Relaxed structures: P63/mmc NiSb(0001) on Ccce AuSn4(001)

3 cells of NiSb(0001) on 1 of AuSn4(001), with [01-10] along [100]; the film is strained by +0.5% and −3.7% in the plane and +1.9% along its normal. The learned potential PET-MAD placed the film on the substrate, for up to three pairs of terminations. DFT then relaxed up to 6 Å on each side of the interface, with the rest of the substrate held and the rest of the film rigid, and the same atoms of each slab alone.

The interface (4 Au, 15 Ni, 15 Sb and 16 Sn atoms), relaxed in r2SCAN+rVV10:
50
Lattice="6.5326 0 0 3.2663 5.9015 0 0 0 38.4" pbc="T T F"
Sn 5.284 1.385 7.106
Sn 4.532 4.513 7.115
Au 3.271 0.008 8.328
Sn 1.023 1.556 9.023
Sn 8.782 4.354 9.022
Sn 4.442 1.577 10.291
Sn 5.359 4.329 10.283
Au 0 0.001 11.306
Sn 2.198 1.545 12.374
Sn 7.601 4.356 12.374
Sn 5.464 1.545 13.47
Sn 4.335 4.356 13.47
Au 3.256 0.035 14.532
Sn 8.637 4.142 15.461
Sn 1.045 1.437 15.593
Sn 5.101 4.134 16.681
Au 4.904 0.534 16.871
Sn 0.721 0.503 18.447
Sn 7.324 4.25 18.517
Sn 3.799 2.328 18.552
Ni 4.974 4.36 19.71
Ni 5.029 0.366 19.78
Ni 1.717 2.349 19.863
Sb 2.801 0.364 21.025
Sb 6.009 2.378 21.001
Sb 2.799 4.341 21.067
Ni 4.984 0.403 22.358
Ni 1.713 2.352 22.359
Ni 5.002 4.312 22.352
Sb 0.665 0.389 23.639
Sb 3.928 2.355 23.646
Sb 7.2 4.322 23.646
Ni 4.982 0.398 24.942
Ni 1.716 2.365 24.942
Ni 4.982 4.332 24.942
Sb 2.778 0.397 26.241
Sb 6.044 2.364 26.241
Sb 2.778 4.332 26.241
Ni 4.986 0.397 27.505
Ni 1.72 2.364 27.505
Ni 4.986 4.331 27.505
Sb 0.661 0.399 28.863
Sb 3.928 2.366 28.863
Sb 7.194 4.333 28.863
Ni 4.973 0.399 30.07
Ni 1.707 2.366 30.07
Ni 4.973 4.333 30.07
Sb 2.761 0.397 31.347
Sb 6.028 2.364 31.347
Sb 2.761 4.332 31.347

The strained slab of P63/mmc NiSb(0001) alone (15 Ni and 15 Sb atoms), relaxed in r2SCAN+rVV10:
30
Lattice="6.5326 0 0 3.2663 5.9015 0 0 0 25.6" pbc="T T F"
Ni 4.984 0.435 7.065
Ni 1.717 2.402 7.065
Ni 4.984 4.37 7.065
Sb 2.76 0.433 8.058
Sb 6.027 2.4 8.058
Sb 2.76 4.367 8.058
Ni 4.959 0.435 9.562
Ni 1.692 2.402 9.562
Ni 4.959 4.37 9.562
Sb 0.647 0.432 10.778
Sb 3.913 2.4 10.778
Sb 7.179 4.367 10.778
Ni 4.97 0.425 12.09
Ni 1.703 2.392 12.09
Ni 4.97 4.359 12.09
Sb 2.765 0.424 13.39
Sb 6.032 2.391 13.39
Sb 2.765 4.359 13.39
Ni 4.974 0.424 14.654
Ni 1.707 2.391 14.654
Ni 4.974 4.358 14.654
Sb 0.649 0.426 16.012
Sb 3.915 2.393 16.012
Sb 7.181 4.36 16.012
Ni 4.961 0.425 17.219
Ni 1.694 2.393 17.219
Ni 4.961 4.36 17.219
Sb 2.749 0.424 18.496
Sb 6.015 2.391 18.496
Sb 2.749 4.358 18.496
